Relaxed crystal structures

TlBiO3 (R3c), relaxed in r2SCAN:
{"group": "R3c", "cell": {"a": 6.022, "c": 14.87}, "sites": [["Tl", "6a", 0, 0, 0], ["Bi", "6a", 0, 0, 0.2211], ["O", "18b", 0.0369, 0.2877, 0.1181]]}

TlBiO3 (R-3), relaxed in r2SCAN:
{"group": "R-3", "cell": {"a": 5.643, "c": 20.991}, "sites": [["Tl", "6c", 0, 0, 0.3773], ["Bi", "6c", 0, 0, 0.1662], ["O", "18f", 0.3324, 0.0442, 0.2226]]}
